Relaxed structures from a DFT study of Co on Sc's site at the superlattice intrinsic stacking fault on (111) in Al3Sc (Pm-3m)

They can include metastable forms and reference structures, such as a clean host or a free molecule. Learned potentials proposed many of the starting structures, and made any amorphous part.

A guest at one site (Al90CoSc29, net moment 0.5 μB), relaxed in r2SCAN:
120
Lattice="8.6692 -5.0052 0 0 10.0104 0 -2.8897 -1.6684 23.5511" pbc="T T T"
Sc 5.782 -3.362 1.19
Al 4.337 -0.853 1.201
Al 7.226 -0.854 1.202
Al 1.448 -0.843 1.206
Al 5.782 1.649 1.197
Al 0.001 1.655 1.202
Sc 2.895 1.659 1.2
Al 1.447 4.161 1.203
Al 4.342 4.157 1.177
Al 7.223 4.157 1.177
Sc 0.001 6.663 1.201
Al 2.894 6.662 1.201
Sc 5.782 3.332 3.542
Al 7.228 -4.179 3.563
Sc 2.892 -1.676 3.561
Al 5.782 -1.676 3.565
Al 1.446 0.827 3.567
Al 4.339 0.825 3.564
Al 7.226 0.826 3.564
Sc 0.003 3.33 3.562
Al 2.893 3.333 3.563
Al 1.449 5.832 3.568
Al 4.338 5.832 3.563
Al 0.001 8.339 3.563
Al 4.336 -2.503 5.928
Al 7.228 -2.504 5.928
Sc 0.002 0 5.943
Al 2.891 -0.004 5.929
Sc 5.782 -0.001 5.942
Al 1.445 2.502 5.929
Al 4.338 2.502 5.924
Al 7.226 2.503 5.927
Al 0.003 5.003 5.93
Sc 2.892 5.004 5.943
Al 5.781 5.004 5.925
Al 1.448 7.508 5.929
Sc 5.783 -3.331 8.295
Al 1.455 -0.834 8.284
Al 4.331 -0.834 8.287
Al 7.235 -0.833 8.286
Al 0.004 1.682 8.286
Sc 2.895 1.673 8.293
Al 5.784 1.682 8.285
Al 1.441 4.172 8.288
Al 4.346 4.173 8.286
Al 7.221 4.172 8.287
Sc 0.004 6.679 8.296
Al 2.893 6.687 8.284
Al 7.301 -4.203 10.638
Sc 2.894 -1.659 10.647
Al 5.779 -1.575 10.638
Al 1.385 0.807 10.642
Al 4.4 0.806 10.64
Al 7.154 0.804 10.638
Al 2.892 3.42 10.639
Al 1.519 5.806 10.638
Al 4.266 5.807 10.638
Al 0.005 8.436 10.638
Sc 0.002 3.348 10.652
Sc 5.784 3.347 10.652
Al 2.893 -3.395 12.985
Sc 5.784 -3.324 12.969
Al -1.37 -0.78 12.981
Al 1.384 -0.781 12.991
Al 4.399 -0.782 12.99
Al 0.007 1.598 12.988
Al 5.777 1.599 12.988
Sc 2.891 1.683 13.002
Al -1.515 4.226 12.984
Al 1.517 4.226 12.984
Al 4.266 4.226 12.985
Sc -0.001 6.688 12.969
Al 4.345 -4.148 15.326
Al 0.002 -1.663 15.336
Al 5.779 -1.663 15.336
Sc 2.89 -1.646 15.348
Al -1.448 0.856 15.333
Al 2.89 3.349 15.349
Sc -0.001 3.356 15.318
Sc 5.782 3.357 15.319
Al -1.438 5.863 15.331
Al 1.438 5.862 15.328
Al 1.457 0.858 15.363
Al 4.325 0.858 15.366
Al 5.77 -4.992 17.69
Al 1.443 -2.474 17.703
Al 4.342 -2.474 17.702
Sc -0.034 -0.009 17.663
Sc 5.819 -0.008 17.664
Al -1.42 2.504 17.694
Al 1.494 2.507 17.749
Al 0.015 5.019 17.69
Sc 2.893 5.059 17.652
Al -1.465 7.51 17.692
Al 2.893 0.089 17.818
Al 4.291 2.507 17.751
Al 2.894 -3.346 20.032
Sc 5.8 -3.328 20.044
Al -1.445 -0.829 20.041
Al 1.462 -0.816 20.048
Al 4.327 -0.818 20.048
Al 0.146 1.664 20.041
Al 5.641 1.662 20.043
Al 1.497 4.117 20.025
Al 4.289 4.118 20.024
Al -1.438 4.177 20.04
Sc -0.012 6.682 20.044
Co 2.899 1.104 20.421
Al 2.896 3.244 22.272
Al 4.334 -4.202 22.379
Al 0.008 -1.68 22.394
Sc 2.893 -1.716 22.397
Al 5.779 -1.679 22.393
Al -1.423 0.831 22.381
Al 1.467 0.826 22.366
Al 4.323 0.827 22.368
Sc -0.022 3.348 22.4
Sc 5.811 3.348 22.4
Al -1.458 5.837 22.382
Al 1.454 5.807 22.378

A guest at one site (Al90CoSc29, net moment 0.5 μB), relaxed in r2SCAN:
120
Lattice="8.6692 -5.0052 0 0 10.0104 0 -2.8897 -1.6684 23.5511" pbc="T T T"
Al 1.359 -0.775 1.087
Sc 5.739 -3.307 1.21
Al 4.304 -0.817 1.185
Al 7.212 -0.824 1.206
Al -0.016 1.678 1.202
Sc 2.91 1.693 1.214
Al 5.785 1.69 1.192
Al 1.435 4.168 1.191
Al 4.326 4.187 1.206
Al 7.218 4.194 1.195
Sc -0.004 6.657 1.211
Al 2.865 6.704 1.186
Sc 2.865 -1.647 3.546
Al 1.429 0.845 3.544
Al -0.012 8.361 3.544
Al 7.206 -4.154 3.567
Al 5.76 -1.65 3.564
Al 4.324 0.844 3.563
Al 7.214 0.845 3.565
Sc -0.01 3.349 3.562
Sc 5.771 3.35 3.56
Al 2.883 3.352 3.568
Al 1.437 5.854 3.562
Al 4.316 5.857 3.563
Al 4.324 -2.489 5.923
Al 7.218 -2.491 5.924
Sc -0.004 0.01 5.924
Al 2.884 0.006 5.922
Sc 5.774 0.01 5.937
Al 1.438 2.513 5.924
Al 4.332 2.514 5.926
Al 7.218 2.514 5.923
Al -0.005 5.013 5.928
Sc 2.883 5.016 5.938
Al 5.772 5.015 5.924
Al 1.443 7.52 5.922
Sc 5.781 -3.329 8.285
Al 1.454 -0.832 8.279
Al 4.327 -0.831 8.284
Al 7.233 -0.83 8.283
Al 0.001 1.685 8.28
Sc 2.891 1.675 8.289
Al 5.78 1.685 8.281
Al 1.438 4.173 8.285
Al 4.342 4.174 8.282
Al 7.216 4.173 8.28
Sc 0.002 6.681 8.287
Al 2.892 6.69 8.281
Al 7.299 -4.209 10.626
Al 5.784 -1.584 10.627
Al 1.378 0.796 10.628
Al 4.413 0.797 10.626
Al 7.158 0.797 10.626
Sc 5.786 3.341 10.647
Al 2.896 3.423 10.627
Al 1.523 5.8 10.626
Al 4.271 5.802 10.628
Al 0.004 8.427 10.625
Sc 2.895 -1.665 10.651
Sc 0.006 3.34 10.652
Al 2.902 -3.421 12.98
Sc 5.789 -3.335 12.956
Al -1.373 -0.799 12.984
Al 1.382 -0.795 12.98
Al 4.415 -0.791 12.978
Al 0.007 1.584 12.98
Al 5.79 1.596 12.984
Sc 2.896 1.666 12.954
Al -1.506 4.214 12.98
Al 1.528 4.211 12.979
Al 4.281 4.208 12.987
Sc 0.013 6.672 12.952
Al 4.357 -4.172 15.329
Al 0.011 -1.684 15.325
Sc 2.903 -1.673 15.32
Al 5.792 -1.68 15.32
Al -1.443 0.832 15.328
Al 1.465 0.835 15.319
Al 4.34 0.838 15.327
Sc 0.013 3.331 15.321
Al 2.905 3.323 15.331
Al -1.421 5.842 15.322
Al 1.455 5.837 15.321
Sc 5.792 3.332 15.358
Al 5.8 -5.012 17.714
Al 1.461 -2.509 17.679
Al 4.35 -2.511 17.688
Sc 0.023 -0.006 17.664
Al 2.912 -0.002 17.683
Sc 5.8 -0.008 17.662
Al -1.428 2.491 17.685
Al 1.464 2.499 17.687
Al 4.355 2.497 17.713
Al 0.018 5.001 17.678
Sc 2.913 4.997 17.684
Al -1.421 7.5 17.698
Sc 5.795 -3.3 20.041
Al 1.45 -0.845 20.047
Sc 2.87 1.645 20.038
Al -1.427 4.182 20.047
Sc 0.051 6.65 20.028
Al 2.923 -3.355 20.06
Al -1.462 -0.875 20.104
Al 4.354 -0.811 20.051
Al -0.005 1.646 20.051
Al 5.811 1.709 20.098
Al 1.481 4.159 20.061
Al 4.422 4.126 20.173
Al 4.354 -4.196 22.412
Al -0.072 -1.678 22.384
Sc 2.91 -1.657 22.397
Al 5.789 -1.66 22.402
Al -1.518 0.719 22.406
Al 1.45 0.833 22.402
Al 4.407 0.964 22.401
Sc 0.005 3.326 22.398
Al 2.934 3.345 22.411
Al 1.447 5.846 22.393
Al -1.469 5.919 22.383
Co 5.328 3.62 22.853
